Relaxed point defects in RuMg8Tl3F27N6H24 (P1)

Each is one defect in a periodic cell, named by the atoms that it adds and removes. Nearby atoms may have rearranged, and its site needn't be the most stable one. Unless it was free, the lattice is the bulk crystal's, which may come from another functional.

Mg in place of one F atom (F26H24Mg9N6RuTl3, charge +3), loosely relaxed in r2SCAN:
69
Lattice="3.6363 2.3782 7.9669 9.0947 0.0415 -0.0144 3.6762 8.3855 -0.0367" pbc="T T T"
F 1.886 4.065 -0.007
Tl 4.617 5.272 0.003
H 9.1 3.832 0.274
N 8.207 3.34 0.38
F 5.584 7.596 0.512
H 2.777 2.454 0.588
Mg 7.401 6.777 0.801
H 8.38 2.45 0.862
H 7.539 3.923 0.9
H 2.43 0.864 1.042
F 11.814 6.703 0.958
F 5.526 2.621 1.056
F 9.169 5.88 1.205
N 2.758 1.785 1.361
F 9.03 1.023 1.723
F 6.442 5.158 1.727
H 3.681 1.722 1.797
Mg 10.961 5.052 1.789
H 2.102 2.179 2.044
Tl 10.094 8.486 2.197
F 3.701 4.361 2.255
H 3.88 6.903 2.378
H 8.528 5.254 2.514
F 7.3 7.69 2.65
F 10.038 3.494 2.697
H 5.465 7.316 2.746
Mg 5.513 3.578 2.767
N 4.576 6.974 3.126
F 7.371 2.862 3.323
Mg 9.082 1.882 3.394
N 8.313 5.318 3.537
H 7.652 6.116 3.51
F 4.61 1.923 3.556
H 4.725 6.055 3.561
F 10.865 6.113 3.588
H 7.893 4.404 3.781
H 13.32 7.676 3.811
H 9.283 5.527 3.866
F 14.518 9.596 4.005
Mg 7.26 8.804 4.311
F 5.468 4.619 4.439
F 11.906 8.828 4.41
H 5.85 1.922 4.897
Tl 11.903 3.739 4.887
F 9.078 7.769 4.865
F 6.502 7.02 5.268
Mg 11.051 7.261 5.255
H 6.944 2.905 5.669
Mg 8.207 6.263 5.661
H 14.067 9.268 5.722
N 6.288 2.139 5.798
F 12.743 6.435 5.769
F 7.313 9.627 6.064
Mg 5.354 5.524 6.192
F 9.885 5.497 6.18
H 10.42 9.694 6.161
H 5.561 2.47 6.441
F 7.434 4.723 6.508
H 13.303 8.019 6.529
N 13.713 8.953 6.632
F 4.573 3.951 7.049
F 10.907 8.199 7.005
H 13.002 9.6 6.992
H 14.482 8.923 7.306
F 10.814 3.136 7.399
Mg 9.111 4.006 7.432
H 11.466 5.531 7.419
Ru 7.292 10.679 7.89
F 11.896 10.733 7.867

Mg in place of one F atom (F26H24Mg9N6RuTl3, charge -1), loosely relaxed in r2SCAN:
69
Lattice="3.6363 2.3782 7.9669 9.0947 0.0415 -0.0144 3.6762 8.3855 -0.0367" pbc="T T T"
F 1.901 4.238 -0.011
H 9.174 3.045 0.146
H 2.976 2.244 0.292
N 8.189 2.855 0.333
Ru 8.05 0.774 0.436
F 5.723 7.506 0.39
H 2.514 0.732 0.844
F 11.785 6.79 0.822
F 5.343 2.744 0.921
Mg 7.391 6.708 0.896
N 2.722 1.709 1.124
H 7.955 3.285 1.226
F 9.166 5.996 1.401
H 1.864 2.079 1.541
H 3.488 1.751 1.798
F 6.501 5.178 1.773
Mg 10.958 5.196 1.765
F 9.45 1.189 2.032
H 3.994 7.013 2.067
F 3.702 4.506 2.226
Tl 9.995 8.69 2.247
Mg 5.54 3.692 2.615
H 5.435 7.628 2.636
F 7.202 7.823 2.59
F 10.104 3.697 2.754
N 4.567 7.155 2.908
H 8.709 5.807 3.111
F 7.349 2.964 3.278
H 4.822 6.262 3.338
F 4.527 2.152 3.526
F 11.039 6.303 3.535
Mg 9.15 2.162 3.631
H 13.133 7.776 3.551
H 7.89 4.543 3.812
N 8.284 5.477 3.984
F 10.964 1.367 4.3
F 5.523 4.832 4.286
H 7.529 6.111 4.264
Mg 7.496 8.759 4.268
F 11.996 8.914 4.491
Tl 12.155 4.359 4.722
H 8.984 5.456 4.735
H 5.924 1.944 4.977
F 9.168 7.975 4.989
F 6.457 7.267 5.157
Mg 10.98 7.343 5.287
F 9.335 2.999 5.457
F 12.851 6.57 5.645
H 7.244 2.552 5.804
H 13.715 8.716 5.849
N 6.261 2.3 5.871
Mg 11.259 2.299 6.015
F 7.423 9.636 5.975
F 10.07 5.649 6.125
Mg 5.653 5.798 6.12
H 5.686 3.13 6.175
F 7.422 4.906 6.572
H 9.808 10.001 6.587
F 4.849 4.238 6.807
N 13.53 8.823 6.853
H 13.028 7.968 7.109
F 11.033 8.105 7.104
H 12.887 9.615 7.062
Mg 9.133 4.159 7.214
H 14.369 8.891 7.463
H 10.369 2.772 7.6
H 11.293 5.731 7.59
Tl 8.269 7.617 7.57
F 11.86 10.726 7.863

Mg in place of one F atom (F26H24Mg9N6RuTl3, charge +2, atomic moments summing to 0.8 μB), loosely relaxed in r2SCAN:
69
Lattice="3.6363 2.3782 7.9669 9.0947 0.0415 -0.0144 3.6762 8.3855 -0.0367" pbc="T T T"
F 10.858 4.213 -0.002
H 9.151 3.717 0.249
H 2.963 2.275 0.447
N 8.187 3.405 0.421
F 5.659 7.578 0.393
F 11.806 6.72 0.817
H 8.249 2.514 0.921
F 5.532 2.579 0.884
Mg 7.357 6.766 0.871
H 7.671 4.086 0.999
H 2.396 0.834 1.062
N 2.71 1.784 1.309
F 9.133 6.001 1.372
F 6.472 5.155 1.727
F 9.048 1.125 1.78
H 1.958 2.317 1.763
Mg 10.911 5.147 1.772
H 3.517 1.744 1.94
H 4.077 6.817 2.136
Tl 10.103 8.556 2.102
F 3.676 4.383 2.206
Mg 5.53 3.609 2.595
F 7.298 7.816 2.573
F 10.057 3.562 2.685
H 5.488 7.528 2.686
N 4.622 7.056 2.97
H 8.597 5.81 3.104
F 7.31 2.897 3.217
F 4.585 1.987 3.509
Mg 9.054 2.054 3.523
H 4.895 6.2 3.467
F 11.009 6.22 3.508
H 13.146 7.695 3.565
H 7.851 4.49 3.78
N 8.227 5.426 3.981
F 14.583 9.67 4.166
F 5.443 4.708 4.347
H 7.478 6.029 4.339
Mg 7.423 8.684 4.301
F 11.972 8.83 4.402
Tl 12.089 4.28 4.609
H 8.976 5.383 4.679
F 9.178 7.986 4.792
H 5.784 2 4.903
F 6.391 7.217 5.232
Mg 10.947 7.281 5.245
H 7.15 2.712 5.519
F 9.28 2.967 5.48
F 12.745 6.447 5.695
N 6.289 2.23 5.767
H 13.695 8.618 5.786
Mg 11.018 2.251 5.89
F 7.306 9.714 6.074
F 10.034 5.548 6.195
Mg 5.486 5.68 6.171
H 5.709 2.856 6.345
H 10.19 9.765 6.256
F 7.206 4.842 6.617
N 13.515 8.779 6.787
F 4.584 4.064 7.029
H 12.954 7.956 7.035
F 10.952 8.199 7.029
H 12.899 9.595 7.009
Mg 8.892 4.149 7.125
H 14.353 8.758 7.395
H 11.321 5.665 7.501
Tl 8.286 7.453 7.548
Ru 12.645 2.486 7.934
F 12.014 10.759 7.855

Mg in place of one N atom (F27H24Mg9N5RuTl3, charge +1), loosely relaxed in r2SCAN:
69
Lattice="3.6363 2.3782 7.9669 9.0947 0.0415 -0.0144 3.6762 8.3855 -0.0367" pbc="T T T"
H 9.015 3.962 0.03
F 4.432 0.116 0.069
H 3.033 2.195 0.406
N 8.224 3.434 0.399
F 5.552 7.583 0.449
F 11.865 6.665 0.752
Mg 7.38 6.825 0.843
H 8.566 2.628 0.936
F 5.499 2.653 0.854
H 7.659 4.046 1.001
H 2.386 0.864 1.151
N 2.734 1.815 1.31
F 9.148 5.983 1.399
H 2.001 2.388 1.743
F 6.459 5.175 1.694
F 9.125 1.147 1.775
H 3.537 1.786 1.939
Mg 10.939 5.149 1.878
H 4.18 6.782 2.101
Tl 10.118 8.656 2.137
F 3.668 4.359 2.169
Mg 5.503 3.626 2.632
F 10.048 3.573 2.628
F 7.264 7.735 2.63
H 5.497 7.422 2.887
N 4.573 6.992 3.019
F 7.318 2.87 3.119
H 8.62 5.752 3.089
F 4.638 1.985 3.511
H 4.679 6.119 3.546
F 10.971 6.187 3.524
H 13.033 7.674 3.501
Mg 9.127 2.026 3.579
H 7.888 4.424 3.788
F 1.89 1.21 3.938
N 8.212 5.385 3.957
H 7.418 5.968 4.214
F 11.803 8.775 4.214
F 5.468 4.654 4.347
Mg 7.38 8.782 4.262
H 8.906 5.412 4.713
F 9.127 7.982 4.811
H 5.875 2.019 4.899
Tl 11.82 3.796 4.871
Mg 10.967 7.223 5.222
F 9.041 2.966 5.342
F 6.394 7.234 5.379
H 13.606 8.9 5.512
H 7.312 2.579 5.552
F 12.752 6.367 5.7
H 13.348 8.239 5.737
N 6.394 2.171 5.769
Mg 5.452 5.521 6.102
F 9.999 5.59 6.149
F 7.174 9.62 6.127
H 10.233 9.661 6.208
H 5.864 2.796 6.384
F 7.251 4.848 6.66
Mg 14.982 8.436 6.885
F 10.972 8.209 7.015
F 4.634 4.032 7.076
Mg 9.019 3.954 7.095
H 13.539 9.814 7.269
F 10.874 3.315 7.46
H 11.287 5.481 7.586
Tl 8.524 7.267 7.559
F 14.5 6.81 7.809
H 13.416 9.287 7.816
Ru 3.654 2.424 7.96

Mg in place of one N atom (F27H24Mg9N5RuTl3, charge +3), loosely relaxed in r2SCAN:
69
Lattice="3.6363 2.3782 7.9669 9.0947 0.0415 -0.0144 3.6762 8.3855 -0.0367" pbc="T T T"
Ru 3.705 8.347 -0.007
H 9.153 3.822 0.205
H 3.09 2.132 0.497
N 8.256 3.403 0.475
F 5.629 7.545 0.5
Mg 7.484 6.908 0.697
H 8.445 2.439 0.778
F 5.535 2.679 0.931
F 11.809 6.673 0.868
H 2.341 0.797 1.141
H 7.864 3.923 1.259
N 2.734 1.722 1.361
F 9.186 6.072 1.615
H 1.988 2.316 1.749
Mg 11.087 4.963 1.699
F 9.094 1.084 1.827
H 3.483 1.647 2.058
F 6.555 5.391 2.142
H 3.961 6.953 2.148
Tl 10.211 8.789 2.104
F 3.73 4.382 2.303
H 6.781 6.349 2.626
Mg 5.383 3.499 2.689
F 10.08 3.538 2.652
H 9.808 6.286 2.667
F 7.188 7.509 2.697
H 5.234 7.586 3.036
N 4.361 7.06 3.088
F 7.322 2.991 3.242
F 10.653 6.21 3.353
F 4.59 1.872 3.539
H 4.51 6.143 3.508
Mg 9.217 1.959 3.57
H 8.298 5.677 3.708
H 12.815 7.658 3.66
F 5.541 9.488 4.02
H 8.598 5.909 4.379
F 11.838 8.822 4.429
F 5.612 4.522 4.47
Mg 7.319 8.626 4.467
Mg 7.523 4.248 4.685
H 5.796 1.939 4.914
F 9.131 7.919 4.865
Tl 11.856 3.724 4.988
F 8.958 3.11 5.265
F 6.407 7.053 5.284
Mg 10.899 7.231 5.373
F 12.689 6.421 5.683
H 14.155 9.224 5.701
N 6.219 2.006 5.85
H 7.241 2.025 5.812
F 7.34 9.656 6.138
F 10.03 5.598 6.2
Mg 5.364 5.658 6.192
H 9.641 9.533 6.304
H 5.806 2.798 6.371
F 7.332 4.752 6.539
H 13.189 8.123 6.484
N 13.721 8.99 6.603
H 13.099 9.75 6.899
F 4.681 3.968 7.05
F 11.005 8.14 7.135
Mg 9.177 4.074 7.175
H 14.453 8.879 7.312
F 10.891 3.204 7.476
Tl 8.208 7.387 7.496
H 11.246 5.788 7.645
F 8.283 2.441 7.92
F 14.518 6.553 7.932

Mg in place of one N atom (F27H24Mg9N5RuTl3, charge -1), loosely relaxed in r2SCAN:
69
Lattice="3.6363 2.3782 7.9669 9.0947 0.0415 -0.0144 3.6762 8.3855 -0.0367" pbc="T T T"
H 8.999 4.004 0.078
H 3.069 2.202 0.366
N 8.194 3.46 0.383
H 10.207 6.962 0.409
F 5.66 7.631 0.423
F 5.447 2.579 0.846
F 3.261 6.577 0.788
Mg 7.416 6.762 0.816
H 8.507 2.64 0.915
H 7.608 4.051 0.984
H 2.423 0.863 1.115
N 2.77 1.816 1.268
F 8.878 5.69 1.595
F 9.107 1.183 1.74
H 2.044 2.391 1.713
F 6.322 5.16 1.679
Mg 10.871 5.21 1.774
H 3.569 1.782 1.901
Tl 10.12 8.518 1.984
F 3.625 4.32 2.137
H 4.168 6.743 2.169
F 10.086 3.545 2.612
Mg 5.455 3.599 2.617
F 7.304 7.703 2.612
H 5.542 7.377 2.875
F 7.288 2.897 3.089
H 8.489 5.628 3.111
N 4.623 6.963 3.063
F 10.958 6.228 3.428
F 4.591 1.989 3.534
Mg 9.139 2.01 3.565
H 4.736 6.092 3.591
H 13.138 7.668 3.578
F 1.913 1.114 3.683
H 7.735 4.448 4.004
N 8.132 5.39 4.055
F 11.877 8.769 4.245
H 7.411 6.054 4.318
Mg 7.357 8.766 4.277
F 5.473 4.659 4.368
H 8.882 5.413 4.752
F 9.123 7.906 4.766
H 5.852 1.985 4.856
Tl 11.751 3.581 4.951
F 8.856 3.098 5.239
Mg 10.969 7.194 5.159
F 6.272 7.372 5.398
H 7.291 2.568 5.505
N 6.37 2.157 5.724
F 12.705 6.349 5.663
H 10.704 1.81 5.902
F 10.031 5.511 6.099
Mg 5.415 5.623 6.111
H 13.08 8.963 6.107
F 7.565 9.526 6.199
H 10.187 9.66 6.191
H 5.837 2.8 6.316
H 12.902 8.283 6.408
F 7.217 4.837 6.649
Mg 14.808 8.811 6.933
F 10.839 8.149 6.998
Mg 9.085 3.869 7.072
F 4.622 4.126 7.083
H 11.303 5.517 7.536
Tl 8.447 7.186 7.502
F 10.971 3.46 7.627
F 14.519 6.868 7.786
F 8.121 2.401 7.943
Ru 3.757 2.426 7.958

Mg in place of one Tl atom (F27H24Mg9N6RuTl2, charge +1), loosely relaxed in r2SCAN:
69
Lattice="3.6363 2.3782 7.9669 9.0947 0.0415 -0.0144 3.6762 8.3855 -0.0367" pbc="T T T"
F 10.87 4.252 -0.031
H 9.104 3.875 0.227
N 8.201 3.423 0.417
H 3.065 2.36 0.528
F 5.582 7.625 0.494
Mg 7.301 6.753 0.831
H 8.381 2.543 0.92
F 5.473 2.586 0.901
F 11.893 6.685 0.865
H 2.405 0.899 1.038
H 7.598 4.043 0.976
N 2.735 1.827 1.335
F 9.12 6.005 1.304
F 6.414 5.154 1.683
F 9.046 1.153 1.759
H 1.975 2.356 1.783
Mg 10.958 5.146 1.777
H 3.509 1.735 1.996
Tl 10.087 8.599 2.094
F 3.645 4.331 2.234
H 4.062 6.775 2.169
Mg 5.46 3.641 2.591
F 7.247 7.773 2.621
F 10.044 3.563 2.661
H 5.496 7.368 2.794
H 8.583 5.682 2.899
N 4.577 6.977 3.034
F 7.258 2.842 3.132
F 4.558 1.972 3.591
Mg 9.077 2.059 3.587
H 7.815 4.374 3.608
H 4.714 6.107 3.561
F 10.957 6.148 3.551
H 13.13 7.69 3.577
N 8.196 5.316 3.781
H 7.441 5.926 4.098
F 14.589 9.637 4.073
Mg 7.291 8.772 4.312
F 5.452 4.667 4.417
F 11.905 8.807 4.373
H 8.941 5.258 4.474
F 9.067 7.834 4.843
H 5.865 2.058 4.871
Tl 11.876 3.806 4.878
Mg 11.006 7.242 5.2
F 8.98 3.111 5.339
F 6.56 7.126 5.334
H 7.28 2.618 5.567
N 6.356 2.209 5.758
F 12.752 6.487 5.766
H 14.029 9.375 5.752
Mg 5.435 5.627 6.196
H 10.166 9.702 6.215
H 5.788 2.838 6.343
F 9.807 5.817 6.255
F 7.573 9.202 6.346
Mg 8.246 7.131 6.488
H 13.289 8.095 6.519
N 13.681 9.033 6.655
F 7.409 5.244 6.772
F 10.675 8.185 6.98
H 12.96 9.674 7.017
F 4.69 3.991 7.051
Mg 9.059 4.011 7.139
H 14.448 8.984 7.336
F 10.837 3.213 7.455
H 11.358 5.603 7.508
Ru 7.338 10.705 7.925
F 11.842 10.751 7.876

Ru in place of one F atom (F26H24Mg8N6Ru2Tl3, charge +1), loosely relaxed in r2SCAN:
69
Lattice="3.6363 2.3782 7.9669 9.0947 0.0415 -0.0144 3.6762 8.3855 -0.0367" pbc="T T T"
F 10.822 4.252 -0.01
F 4.45 0.075 0.085
H 9.092 3.816 0.231
H 2.988 2.205 0.435
N 8.177 3.387 0.417
F 5.539 7.596 0.449
H 8.329 2.491 0.892
F 5.452 2.646 0.919
Mg 7.266 6.733 0.944
F 11.795 6.746 0.874
H 7.598 4.002 1.004
H 2.296 0.863 1.139
N 2.656 1.807 1.319
F 9.08 6.007 1.365
H 1.915 2.405 1.697
F 6.399 5.144 1.736
F 9.02 1.07 1.777
Mg 10.885 5.152 1.811
H 3.422 1.776 2.001
F 3.603 4.365 2.196
H 3.991 6.864 2.21
Tl 10.026 8.585 2.167
Mg 5.412 3.617 2.626
F 7.235 7.761 2.618
F 9.976 3.575 2.677
H 5.464 7.385 2.835
F 7.266 2.847 3.131
H 8.537 5.719 3.092
N 4.556 6.965 3.058
F 4.504 1.973 3.452
Mg 9.096 2.005 3.463
H 4.714 6.045 3.49
F 10.922 6.173 3.52
H 13.158 7.605 3.708
H 7.758 4.426 3.795
N 8.155 5.358 3.974
F 14.545 9.582 3.967
H 7.427 5.992 4.332
Mg 7.346 8.742 4.317
F 5.365 4.65 4.373
F 11.843 8.783 4.356
H 8.904 5.31 4.669
H 6.243 2.524 4.789
F 9.13 7.949 4.803
Tl 11.891 3.742 4.872
F 6.405 7.141 5.217
Mg 10.858 7.098 5.241
H 8.842 2.881 5.417
H 14.447 8.84 5.738
N 6.33 2.252 5.764
F 12.709 6.527 5.761
H 9.325 9.899 5.902
F 7.323 9.695 6.052
Ru 11.85 9.951 6.116
F 9.967 5.539 6.164
Mg 5.426 5.637 6.163
H 6.052 3.042 6.341
H 13.257 8.11 6.633
N 13.886 8.927 6.588
H 13.567 9.996 6.61
F 7.231 4.866 6.706
F 4.539 4.065 7.039
F 10.942 8.214 7.031
Mg 9.002 4.116 7.209
H 14.493 8.908 7.423
F 10.757 3.201 7.473
H 11.331 5.595 7.5
Tl 8.161 7.423 7.52
Ru 12.699 2.42 7.907

Ru in place of one F atom (F26H24Mg8N6Ru2Tl3, charge +3), loosely relaxed in r2SCAN:
69
Lattice="3.6363 2.3782 7.9669 9.0947 0.0415 -0.0144 3.6762 8.3855 -0.0367" pbc="T T T"
F 10.858 4.268 -0.018
F 8.171 8.321 -0.031
H 9.155 3.92 0.257
F 5.46 7.642 0.407
H 2.764 2.332 0.474
N 8.234 3.545 0.516
F 11.837 6.856 0.74
Mg 7.305 6.763 0.858
F 5.4 2.549 0.978
H 8.374 2.671 1.033
H 7.726 4.21 1.114
H 2.384 0.866 1.186
N 2.674 1.833 1.362
F 9.119 6.058 1.376
F 9.002 1.108 1.648
F 6.426 5.191 1.739
Mg 10.86 5.216 1.737
H 3.556 1.842 1.882
H 1.964 2.334 1.91
F 3.622 4.387 2.234
H 4.13 6.81 2.167
Tl 9.99 8.59 2.172
Mg 5.591 3.621 2.621
F 7.26 7.824 2.57
F 10.071 3.59 2.713
H 5.538 7.459 2.801
N 4.633 7.028 3.026
H 8.56 5.837 3.147
F 7.374 2.891 3.217
F 4.568 2.034 3.549
H 4.826 6.16 3.537
F 10.993 6.163 3.527
Mg 9.144 2.041 3.599
H 13.162 7.705 3.585
H 7.821 4.489 3.797
F 10.932 1.275 4.049
N 8.229 5.407 4.019
Mg 7.316 8.718 4.335
F 11.939 8.841 4.319
Tl 12.047 3.952 4.387
F 5.339 4.644 4.364
H 7.529 6.019 4.463
H 9.022 5.28 4.65
F 9.16 7.94 4.739
H 5.771 1.984 4.917
F 6.396 7.178 5.231
Mg 10.992 7.35 5.164
H 7.259 2.525 5.413
F 9.288 2.941 5.649
N 6.36 2.173 5.734
F 12.668 6.422 5.732
H 14.013 9.185 5.664
Mg 5.406 5.706 6.126
F 7.481 9.649 6.154
H 10.186 9.696 6.235
H 5.9 2.88 6.316
H 13.137 7.973 6.381
F 10.103 5.119 6.524
F 7.088 4.861 6.599
N 13.62 8.863 6.561
Ru 11.186 3.291 6.746
H 12.941 9.537 6.938
F 10.863 8.193 6.992
F 4.678 3.972 7.099
H 14.363 8.679 7.237
Mg 8.591 4.037 7.289
Tl 8.265 7.352 7.466
H 11.306 5.78 7.641
Ru 12.63 2.485 7.834

Ru in place of one F atom (F26H24Mg8N6Ru2Tl3, charge -1), loosely relaxed in r2SCAN:
69
Lattice="3.6363 2.3782 7.9669 9.0947 0.0415 -0.0144 3.6762 8.3855 -0.0367" pbc="T T T"
F 10.798 4.224 -0.016
H 9.028 3.858 0.127
N 8.124 3.455 0.389
F 5.556 7.575 0.415
H 2.887 2.298 0.471
F 4.302 0.462 0.832
F 5.489 2.779 0.839
H 8.283 2.605 0.936
H 7.57 4.128 0.94
F 11.87 6.739 0.901
Mg 7.377 6.916 0.858
H 2.173 0.986 1.165
N 2.517 1.929 1.348
F 9.103 6.013 1.369
F 9.038 1.112 1.75
H 1.774 2.529 1.707
F 6.425 5.194 1.682
Mg 10.898 5.183 1.771
H 3.278 1.869 2.03
H 4.08 6.776 2.144
F 3.605 4.352 2.178
Tl 10.076 8.563 2.159
Mg 5.437 3.614 2.599
F 9.931 3.607 2.664
F 7.208 7.561 2.754
H 5.535 7.246 2.872
N 4.577 6.9 3.032
F 7.273 2.829 3.06
H 8.55 5.64 3.116
F 4.526 1.952 3.411
Mg 9.127 1.956 3.503
H 4.642 6 3.519
F 10.905 6.083 3.522
H 13.135 7.598 3.592
H 7.784 4.345 3.825
F 5.553 9.493 3.798
N 8.173 5.28 3.999
F 11.816 8.594 4.184
H 7.443 5.922 4.334
Mg 7.367 8.72 4.309
F 5.396 4.602 4.353
H 6.204 2.216 4.742
H 8.916 5.245 4.706
F 9.135 7.902 4.799
Tl 11.802 3.666 4.944
F 6.452 7.049 5.229
Mg 10.906 7.083 5.228
H 9.137 2.817 5.347
H 14.305 8.513 5.578
N 6.462 2.197 5.723
F 12.705 6.343 5.672
F 7.4 9.702 6.037
Ru 12.095 9.89 5.985
H 6.285 3.128 6.086
F 9.952 5.519 6.146
Mg 5.41 5.597 6.141
H 9.455 9.982 6.142
N 13.855 8.9 6.398
F 7.192 4.844 6.728
H 14.542 9.496 6.849
F 4.531 4.055 7.033
H 13.705 8.123 7.037
F 11.03 8.173 6.97
Mg 8.893 3.915 7.306
H 12.53 10.422 7.354
H 11.227 5.577 7.521
Tl 8.213 7.408 7.478
F 10.858 3.344 7.575
Ru 3.63 2.378 7.926

Ru in place of one F atom (F26H24Mg8N6Ru2Tl3, charge -3), loosely relaxed in r2SCAN:
69
Lattice="3.6363 2.3782 7.9669 9.0947 0.0415 -0.0144 3.6762 8.3855 -0.0367" pbc="T T T"
F 8.38 8.241 0.04
F 10.652 4.392 0.096
H 9.166 3.683 0.344
F 5.82 7.576 0.429
N 8.25 3.26 0.535
H 2.364 0.912 0.889
H 8.402 2.305 0.875
F 5.765 2.379 0.939
Mg 7.369 6.635 0.886
N 2.822 1.8 1.047
H 7.753 3.813 1.232
F 11.251 6.677 1.207
H 2.129 2.414 1.451
F 8.934 5.768 1.499
F 6.324 5.056 1.612
F 9.049 0.891 1.812
H 3.504 1.639 1.777
Mg 10.757 5.051 1.969
H 4.035 6.943 2.031
F 3.54 4.321 2.139
Tl 10.066 8.535 2.251
Mg 5.376 3.509 2.466
F 9.967 3.439 2.651
F 7.27 7.616 2.653
H 5.454 7.375 2.812
N 4.533 6.944 2.942
F 7.259 2.732 3.157
H 4.68 5.988 3.309
F 4.589 1.934 3.452
H 8.301 5.847 3.463
Mg 9.102 1.937 3.573
H 13.095 7.536 3.605
F 10.925 6.099 3.696
H 7.784 4.33 3.788
F 10.917 1.303 3.918
H 9.347 4.715 4.004
F 5.255 4.565 4.085
N 8.407 5.067 4.108
Mg 7.252 8.76 4.237
F 11.833 8.775 4.371
F 9.019 7.801 4.834
Tl 11.995 3.807 4.942
H 5.981 2.419 4.956
F 5.999 7.58 5.152
Mg 10.903 7.276 5.306
F 9.152 2.807 5.386
H 6.736 5.411 5.412
F 12.719 6.692 5.706
F 7.495 9.823 5.824
N 6.331 2.57 5.904
H 6.884 3.447 5.936
H 14.181 9.436 5.893
Ru 8.111 5.801 6.022
H 10.572 10.158 6.168
F 10.335 5.693 6.332
Mg 5.377 6.039 6.285
H 13.251 8.177 6.424
H 5.502 2.665 6.573
N 13.674 9.068 6.697
F 4.487 4.455 6.819
F 10.95 8.308 6.984
H 12.925 9.708 6.973
H 7.558 4.793 7.083
Mg 9.233 3.801 7.197
F 10.996 3.032 7.457
H 14.294 8.976 7.518
H 11.325 5.625 7.64
Tl 7.767 7.824 7.7
Ru 7.548 10.542 7.812

Ru in place of one F atom (F26H24Mg8N6Ru2Tl3, charge +2, atomic moments summing to 0.9 μB), loosely relaxed in r2SCAN:
69
Lattice="3.6363 2.3782 7.9669 9.0947 0.0415 -0.0144 3.6762 8.3855 -0.0367" pbc="T T T"
F 10.84 4.265 -0.024
F 8.16 8.334 -0.039
H 9.131 3.909 0.234
H 2.768 2.282 0.466
N 8.216 3.519 0.496
F 5.568 7.555 0.501
F 11.845 6.822 0.743
Mg 7.328 6.756 0.882
F 5.379 2.585 0.969
H 8.376 2.639 1
H 7.705 4.172 1.107
H 2.381 0.818 1.179
N 2.667 1.79 1.357
F 9.138 6.048 1.373
F 9.044 1.13 1.676
Mg 10.891 5.204 1.74
F 6.459 5.167 1.766
H 3.543 1.807 1.886
H 1.95 2.295 1.89
Tl 10.048 8.596 2.12
F 3.638 4.384 2.216
H 4.137 6.831 2.155
Mg 5.557 3.625 2.631
F 7.305 7.811 2.61
F 10.064 3.584 2.687
H 5.54 7.453 2.814
N 4.629 7.03 3.027
F 7.346 2.882 3.196
H 8.59 5.832 3.163
F 4.587 2.015 3.542
H 4.8 6.155 3.532
F 10.989 6.176 3.515
Mg 9.125 2.051 3.599
H 13.157 7.709 3.583
H 7.818 4.493 3.79
F 10.927 1.265 4.049
N 8.229 5.406 4.024
F 11.927 8.825 4.325
Tl 12.045 3.918 4.438
F 5.365 4.655 4.367
H 7.521 6.024 4.443
Mg 7.336 8.727 4.354
H 8.996 5.274 4.686
F 9.162 7.934 4.765
H 5.801 1.972 4.927
F 6.393 7.188 5.238
Mg 10.976 7.308 5.18
H 7.281 2.529 5.451
F 9.151 2.983 5.51
F 12.687 6.443 5.73
H 14.014 9.22 5.664
N 6.377 2.167 5.752
Mg 5.406 5.704 6.128
F 7.524 9.67 6.136
H 5.896 2.865 6.329
H 10.203 9.691 6.254
F 10.031 5.256 6.403
H 13.152 8.005 6.396
F 7.087 4.882 6.613
N 13.623 8.905 6.564
Ru 11.03 3.312 6.819
H 12.933 9.575 6.928
F 10.898 8.177 7.002
F 4.7 3.981 7.069
Mg 8.597 4.062 7.283
H 14.367 8.756 7.251
Tl 8.27 7.398 7.492
H 11.282 5.758 7.624
Ru 12.65 2.506 7.82

Ru in place of one F atom (F26H24Mg8N6Ru2Tl3, charge -2, atomic moments summing to 1 μB), loosely relaxed in r2SCAN:
69
Lattice="3.6363 2.3782 7.9669 9.0947 0.0415 -0.0144 3.6762 8.3855 -0.0367" pbc="T T T"
F 10.822 4.265 0.027
Ru 3.689 8.269 -0.037
F 8.31 8.122 0.081
H 9.21 3.641 0.242
N 8.298 3.263 0.526
F 5.685 7.629 0.476
H 2.522 1.072 0.678
H 2.757 2.681 0.701
N 3.226 1.79 0.819
H 8.444 2.348 0.966
F 5.766 2.559 1.044
Mg 7.325 6.648 0.954
H 7.858 3.89 1.2
F 11.466 6.615 1.169
F 9.015 5.818 1.446
H 3.492 1.735 1.798
F 6.341 5.128 1.761
F 9.003 0.952 1.882
Mg 10.797 5.005 1.947
F 3.605 4.303 2.232
H 3.726 6.835 2.213
Tl 10.039 8.534 2.286
H 5.27 7.408 2.57
F 9.946 3.479 2.699
Mg 5.441 3.556 2.665
F 7.254 7.679 2.679
N 4.432 6.96 2.946
F 7.247 2.747 3.236
H 8.384 5.875 3.326
H 4.7 6.061 3.365
F 4.587 1.921 3.576
Mg 9.074 1.977 3.625
F 10.946 6.075 3.682
H 13.147 7.607 3.665
F 10.922 1.441 3.931
H 7.528 4.608 3.905
H 9.15 4.59 3.977
N 8.341 5.19 4.076
F 5.381 4.703 4.29
Mg 7.118 8.727 4.313
F 11.903 8.731 4.442
F 9.189 7.881 4.868
H 5.815 1.953 4.961
F 5.608 7.633 5.021
Tl 11.877 3.754 5.073
H 6.982 6.569 5.256
Mg 11.001 7.195 5.353
F 8.973 2.865 5.452
H 7.287 2.525 5.551
N 6.336 2.211 5.806
Ru 8.261 6.086 5.89
F 12.703 6.459 5.873
H 14.021 9.361 5.903
Mg 5.465 5.841 6.049
F 7.35 9.714 5.976
H 5.81 2.976 6.285
F 10.338 5.551 6.344
H 10.1 9.78 6.381
H 7.435 4.846 6.457
H 13.235 8.091 6.591
F 4.873 4.177 6.847
N 13.614 9.021 6.771
F 10.878 8.202 7.085
H 12.879 9.655 7.112
Mg 8.837 3.9 7.479
H 14.324 8.972 7.507
F 10.758 3.079 7.589
H 11.309 5.55 7.679
Tl 7.918 7.83 7.774
